Relaxed structures: F-43m CdS(110) on P63/m Ba4Ta2O9(0001)

5 cells of CdS(110) on 4 of Ba4Ta2O9(0001), with [001] along [11-20]; the film is strained by +3.5% and +1.5% in the plane and −2.8% along its normal. The learned potential PET-MAD placed the film on the substrate, for up to three pairs of terminations. DFT then relaxed up to 6 Å on each side of the interface, with the rest of the substrate held and the rest of the film rigid, and the same atoms of each slab alone.

The interface (48 Ba, 55 Cd, 108 O, 55 S and 24 Ta atoms), relaxed in r2SCAN+rVV10:
290
Lattice="6.0695 0 0 0 21.0252 0 0 0 60.48" pbc="T T F"
Ba 0.036 10.47 7.399
Ba 0.036 20.983 7.399
O 2.014 10.033 8.715
O 2.014 20.545 8.715
O 5.711 1.758 8.884
O 1.551 4.026 8.935
O 2.607 7.179 8.91
O 4.799 9.132 8.877
O 5.711 12.27 8.884
O 1.551 14.538 8.935
O 2.607 17.692 8.91
O 4.799 19.645 8.877
O 4.758 4.54 8.965
O 4.758 15.053 8.965
Ba 0.042 6.808 9.23
Ba 0.042 17.32 9.23
Ba 3.032 1.915 9.357
Ba 3.032 12.427 9.357
Ta 6.051 3.471 9.74
Ta 3.088 8.76 9.718
Ta 6.051 13.984 9.74
Ta 3.088 19.273 9.718
Ba 3.043 5.264 11.057
Ba 3.043 15.777 11.057
O 1.175 2.469 11.248
O 0.258 5 11.22
O 4.215 7.766 11.213
O 1.602 8.309 11.183
O 3.35 10.291 11.217
O 1.175 12.982 11.248
O 0.258 15.513 11.22
O 4.215 18.278 11.213
O 1.602 18.821 11.183
O 3.35 20.804 11.217
Ba 6.066 0.001 11.314
O 4.607 2.931 11.26
Ba 6.066 10.513 11.314
O 4.607 13.444 11.26
Ta 0 3.504 12.71
Ta 3.035 8.761 12.71
Ta 0 14.017 12.71
Ta 3.035 19.273 12.71
Ba 3.035 1.752 13.158
Ba 0 7.008 13.158
Ba 3.035 12.265 13.158
Ba 0 17.521 13.158
O 5.654 1.862 13.555
O 1.63 3.966 13.555
O 4.855 4.685 13.555
O 2.619 7.118 13.555
O 4.665 9.222 13.555
O 1.82 9.941 13.555
O 5.654 12.374 13.555
O 1.63 14.478 13.555
O 4.855 15.198 13.555
O 2.619 17.631 13.555
O 4.665 19.734 13.555
O 1.82 20.454 13.555
Ba 0 0 15.329
Ba 3.035 5.256 15.329
Ba 0 10.513 15.329
Ba 3.035 15.769 15.329
O 4.249 0.571 17.103
O 1.405 1.291 17.103
O 3.45 3.394 17.103
O 1.214 5.827 17.103
O 4.439 6.547 17.103
O 0.415 8.651 17.103
O 4.249 11.084 17.103
O 1.405 11.803 17.103
O 3.45 13.907 17.103
O 1.214 16.34 17.103
O 4.439 17.06 17.103
O 0.415 19.163 17.103
Ba 0 3.504 17.499
Ba 3.035 8.761 17.499
Ba 0 14.017 17.499
Ba 3.035 19.273 17.499
Ta 3.035 1.752 17.947
Ta 0 7.008 17.947
Ta 3.035 12.265 17.947
Ta 0 17.521 17.947
Ba 0 0 19.433
O 2.745 0.235 19.433
O 4.494 2.26 19.433
O 1.866 2.762 19.433
Ba 3.035 5.256 19.433
O 5.779 5.491 19.433
O 1.459 7.516 19.433
O 4.9 8.018 19.433
Ba 0 10.513 19.433
O 2.745 10.747 19.433
O 4.494 12.772 19.433
O 1.866 13.275 19.433
Ba 3.035 15.769 19.433
O 5.779 16.004 19.433
O 1.459 18.029 19.433
O 4.9 18.531 19.433
Ta 3.035 1.752 20.919
Ta 0 7.008 20.919
Ta 3.035 12.265 20.919
Ta 0 17.521 20.919
Ba 0 3.504 21.366
Ba 3.035 8.761 21.366
Ba 0 14.017 21.366
Ba 3.035 19.273 21.366
O 4.249 0.571 21.763
O 1.405 1.291 21.763
O 3.45 3.394 21.763
O 1.214 5.827 21.763
O 4.439 6.547 21.763
O 0.415 8.651 21.763
O 4.249 11.084 21.763
O 1.405 11.803 21.763
O 3.45 13.907 21.763
O 1.214 16.34 21.763
O 4.439 17.06 21.763
O 0.415 19.163 21.763
Ba 0 0 23.537
Ba 3.035 5.256 23.537
Ba 0 10.513 23.537
Ba 3.035 15.769 23.537
O 5.654 1.862 25.311
O 1.63 3.966 25.311
O 4.855 4.685 25.311
O 2.619 7.118 25.311
O 4.665 9.222 25.311
O 1.82 9.941 25.311
O 5.654 12.374 25.311
O 1.63 14.478 25.311
O 4.855 15.198 25.311
O 2.619 17.631 25.311
O 4.665 19.734 25.311
O 1.82 20.454 25.311
Ba 3.035 1.752 25.708
Ba 0 7.008 25.708
Ba 3.035 12.265 25.708
Ba 0 17.521 25.708
Ta 3.031 19.27 26.145
Ta 0 3.507 26.159
Ta 3.031 8.763 26.152
Ta 6.067 14.018 26.15
O 4.6 3.002 27.643
O 0.276 5.013 27.649
Ba 3.04 5.277 27.646
O 1.607 8.23 27.636
O 3.31 10.293 27.635
Ba 6.068 10.532 27.613
O 1.178 13.02 27.63
O 4.608 13.483 27.624
O 0.235 15.529 27.647
Ba 3.019 15.732 27.646
O 1.588 18.717 27.619
O 3.296 20.787 27.639
Ba 6.051 21.016 27.559
O 1.147 2.484 27.652
O 4.252 7.821 27.665
O 4.21 18.297 27.659
Ta 6.035 3.519 29.136
Ta 3.069 8.826 29.126
Ta 6.046 13.974 29.116
Ta 3 19.235 29.101
Ba 2.949 1.7 29.6
Ba 0.035 7.106 29.594
Ba 6.059 17.459 29.636
Ba 3.007 12.266 29.657
O 1.642 20.335 29.84
O 1.616 4.014 29.945
O 4.794 4.693 29.948
O 2.751 7.123 29.922
O 1.718 9.92 29.878
O 5.702 12.274 29.887
O 1.591 14.574 29.902
O 2.694 17.575 29.937
O 5.616 1.849 29.963
O 4.631 9.419 30.022
O 4.752 15.065 29.972
O 4.579 19.829 30.015
Cd 5.988 20.941 31.124
Cd 0.09 10.56 31.347
Ba 3.007 5.365 31.648
Ba 2.985 15.75 31.719
S 0.875 8.419 32.626
S 1.108 12.57 32.691
S 1.223 0.965 32.836
S 0.276 16.758 32.903
S 0.307 4.745 33.161
Cd 5.775 14.402 33.485
Cd 5.521 2.46 33.592
Cd 5.472 7.044 33.904
S 3.861 10.514 34.691
S 3.546 18.887 34.685
Cd 2.108 8.796 34.835
S 3.587 14.714 34.819
Cd 2.292 12.454 34.916
Cd 1.831 17.071 34.895
Cd 2.124 20.895 34.925
S 3.518 2.212 34.998
S 3.378 6.475 35.034
Cd 2.016 4.278 35.051
S 0.502 8.411 36.847
Cd 4.936 18.865 36.782
Cd 5.073 10.541 36.874
S 0.547 12.612 36.851
Cd 5.064 14.679 36.912
S 0.465 20.959 36.879
Cd 5.114 2.022 36.999
S 0.416 4.193 36.997
Cd 5.088 6.329 37.004
S 0.419 16.81 36.966
S 3.496 2.075 38.925
Cd 2.031 4.177 38.926
S 3.496 6.28 38.925
Cd 2.031 8.382 38.926
S 3.496 10.485 38.925
Cd 2.031 12.587 38.926
S 3.496 14.69 38.925
Cd 2.031 16.792 38.926
S 3.496 18.895 38.925
Cd 2.031 20.997 38.926
Cd 5.065 2.074 40.941
S 0.461 4.177 40.939
Cd 5.065 6.279 40.941
S 0.461 8.382 40.939
Cd 5.065 10.484 40.941
S 0.461 12.587 40.939
Cd 5.065 14.689 40.941
S 0.461 16.792 40.939
Cd 5.065 18.895 40.941
S 0.461 20.997 40.939
S 3.496 2.075 42.954
Cd 2.031 4.177 42.955
S 3.496 6.28 42.954
Cd 2.031 8.382 42.955
S 3.496 10.485 42.954
Cd 2.031 12.587 42.955
S 3.496 14.69 42.954
Cd 2.031 16.792 42.955
S 3.496 18.895 42.954
Cd 2.031 20.997 42.955
Cd 5.065 2.074 44.969
S 0.461 4.177 44.968
Cd 5.065 6.279 44.969
S 0.461 8.382 44.968
Cd 5.065 10.484 44.969
S 0.461 12.587 44.968
Cd 5.065 14.689 44.969
S 0.461 16.792 44.968
Cd 5.065 18.895 44.969
S 0.461 20.997 44.968
S 3.496 2.075 46.982
Cd 2.031 4.177 46.983
S 3.496 6.28 46.982
Cd 2.031 8.382 46.983
S 3.496 10.485 46.982
Cd 2.031 12.587 46.983
S 3.496 14.69 46.982
Cd 2.031 16.792 46.983
S 3.496 18.895 46.982
Cd 2.031 20.997 46.983
Cd 5.106 2.087 48.935
Cd 5.106 6.293 48.935
Cd 5.106 10.498 48.935
Cd 5.106 14.703 48.935
Cd 5.106 18.908 48.935
S 0.499 4.191 49.022
S 0.499 8.396 49.022
S 0.499 12.601 49.022
S 0.499 16.806 49.022
S 0.499 21.011 49.022
S 3.527 2.101 50.967
S 3.527 6.307 50.967
S 3.527 10.512 50.967
S 3.527 14.717 50.967
S 3.527 18.922 50.967
Cd 2.073 -0.001 51.11
Cd 2.073 4.204 51.11
Cd 2.073 8.409 51.11
Cd 2.073 12.614 51.11
Cd 2.073 16.819 51.11
Cd 5.512 2.106 52.494
Cd 5.512 6.311 52.494
Cd 5.512 10.516 52.494
Cd 5.512 14.721 52.494
Cd 5.512 18.926 52.494
S 0.574 0.002 53.12
S 0.574 4.207 53.12
S 0.574 8.412 53.12
S 0.574 12.617 53.12
S 0.574 16.823 53.12

The strained slab of F-43m CdS(110) alone (55 Cd and 55 S atoms), relaxed in r2SCAN+rVV10:
110
Lattice="6.0695 0 0 0 21.0252 0 0 0 33.6" pbc="T T F"
S 0.556 4.185 6.637
S 0.558 8.391 6.635
S 0.557 12.595 6.638
S 0.557 16.8 6.635
S 0.556 21.004 6.634
Cd 5.495 2.084 7.262
Cd 5.496 6.29 7.263
Cd 5.495 10.494 7.262
Cd 5.496 14.698 7.262
Cd 5.494 18.902 7.261
Cd 2.062 4.182 8.647
Cd 2.061 8.386 8.646
Cd 2.06 12.591 8.648
Cd 2.06 16.795 8.645
Cd 2.06 21.001 8.645
S 3.512 2.079 8.789
S 3.514 6.285 8.79
S 3.514 10.488 8.79
S 3.513 14.691 8.789
S 3.512 18.897 8.788
S 0.488 4.167 10.732
S 0.488 8.372 10.733
S 0.488 12.577 10.733
S 0.488 16.782 10.732
S 0.488 20.988 10.733
Cd 5.095 2.064 10.818
Cd 5.095 6.269 10.817
Cd 5.095 10.473 10.818
Cd 5.095 14.679 10.817
Cd 5.094 18.884 10.817
S 3.483 2.05 12.77
Cd 2.018 4.152 12.771
S 3.483 6.255 12.77
Cd 2.018 8.357 12.771
S 3.483 10.46 12.77
Cd 2.018 12.562 12.771
S 3.483 14.665 12.77
Cd 2.018 16.768 12.771
S 3.483 18.87 12.77
Cd 2.018 20.973 12.771
Cd 5.053 2.05 14.786
S 0.448 4.153 14.785
Cd 5.053 6.255 14.786
S 0.448 8.358 14.785
Cd 5.053 10.46 14.786
S 0.448 12.563 14.785
Cd 5.053 14.665 14.786
S 0.448 16.768 14.785
Cd 5.053 18.87 14.786
S 0.448 20.973 14.785
S 3.483 2.05 16.799
Cd 2.018 4.152 16.8
S 3.483 6.255 16.799
Cd 2.018 8.357 16.8
S 3.483 10.46 16.799
Cd 2.018 12.562 16.8
S 3.483 14.665 16.799
Cd 2.018 16.768 16.8
S 3.483 18.87 16.799
Cd 2.018 20.973 16.8
Cd 5.053 2.05 18.814
S 0.448 4.153 18.813
Cd 5.053 6.255 18.814
S 0.448 8.358 18.813
Cd 5.053 10.46 18.814
S 0.448 12.563 18.813
Cd 5.053 14.665 18.814
S 0.448 16.768 18.813
Cd 5.053 18.87 18.814
S 0.448 20.973 18.813
S 3.483 2.05 20.827
Cd 2.018 4.152 20.828
S 3.483 6.255 20.827
Cd 2.018 8.357 20.828
S 3.483 10.46 20.827
Cd 2.018 12.562 20.828
S 3.483 14.665 20.827
Cd 2.018 16.768 20.828
S 3.483 18.87 20.827
Cd 2.018 20.973 20.828
Cd 5.093 2.063 22.781
Cd 5.093 6.268 22.781
Cd 5.093 10.473 22.781
Cd 5.093 14.678 22.781
Cd 5.093 18.883 22.781
S 0.486 4.166 22.867
S 0.486 8.371 22.867
S 0.486 12.576 22.867
S 0.486 16.781 22.867
S 0.486 20.986 22.867
S 3.514 2.077 24.812
S 3.514 6.282 24.812
S 3.514 10.487 24.812
S 3.514 14.692 24.812
S 3.514 18.897 24.812
Cd 2.06 4.179 24.955
Cd 2.06 8.384 24.955
Cd 2.06 12.59 24.955
Cd 2.06 16.795 24.955
Cd 2.06 21 24.955
Cd 5.499 2.082 26.339
Cd 5.499 6.287 26.339
Cd 5.499 10.492 26.339
Cd 5.499 14.697 26.339
Cd 5.499 18.902 26.339
S 0.561 4.183 26.966
S 0.561 8.388 26.966
S 0.561 12.593 26.966
S 0.561 16.798 26.966
S 0.561 21.003 26.966
